Tetragonal Pb4Hf3RuO12 from first principles

This crystal was modelled from Ba4Hf3TiO12 (Amm2; itself a constructed crystal) by replacing Ti by Ru, then replacing Ba by Pb.

r2SCAN: meta-GGA DFT (VASP), gave the structure
SevenNet-0: machine-learned potential, relaxed for itself

Computing times, on virtual CPUs of a shared Intel Xeon server
Method | k-points | One run
r2SCAN (VASP) | 2×7×7 | not given
r2SCAN (GPAW) | 2×7×7 | 11 min on 8 CPUs
HSE06 (VASP) | 1×4×4 | not given
SevenNet-0 | n/a | under 1 s on 1 CPU
PBEsol+DMFT (w2dynamics) | 8×8×2 | not given
One run is the wall time to compute the 20-atom cell from scratch, at fixed geometry with those k-points, plus any analysis of its bands, orbitals and charges, which differs between methods. DMFT's k-points and times are for primitive cells, which can have fewer atoms, and one run covers its bands and all the iterations of its loop.

A machine-learned potential finds that this structure, once disturbed, distorts and gains at least 25 meV per atom. The density of states is a broadened average over interpolated bands, and can be 20% or more from the value at the Fermi level itself.

data_Pb4Hf3RuO12
_symmetry_space_group_name_H-M 'P4/mmm'
_symmetry_Int_Tables_number 123
_cell_length_a 4.077
_cell_length_b 4.077
_cell_length_c 16.33
_cell_angle_alpha 90
_cell_angle_beta 90
_cell_angle_gamma 90
loop_
_atom_site_label
_atom_site_fract_x
_atom_site_fract_y
_atom_site_fract_z
O1 0 0 0.1268
O2 0 0 0.3794
O3 0 0.5 0
O4 0 0.5 0.5
O5 0 0.5 0.2528
Ru1 0 0 0.5
Pb1 0.5 0.5 0.127
Pb2 0.5 0.5 0.3813
Hf1 0 0 0
Hf2 0 0 0.253

Property | Method and value
Formation energy (eV/atom) | r2SCAN gives −2.383, SevenNet-0 gives −2.161
Volume per atom (Å³) | r2SCAN gives 13.57, SevenNet-0 gives 14.00
Density of states within 0.4 eV of E_F (states/eV per atom) | r2SCAN gives 0.22

It has no band gap in r2SCAN, and the states at the Fermi level are mainly Ru d and O p. Dynamical mean-field theory (PBEsol+DMFT in w2dynamics; U = 4.8 eV and J = 0.62 eV on Ru d; a static U of 8 eV on O p) describes the paramagnet at 600 K. Such results depend on U and J, and some true Mott insulators stay metals. The paramagnet is a metal whose quasiparticles are damped, so its mass enhancement is rough. It has a mass enhancement of 3.2 and unscreened d moments of up to 1.4 μB.

At 0 K, SevenNet-0 finds it unstable, with imaginary vibration at the zone centre (down to 122i cm⁻¹).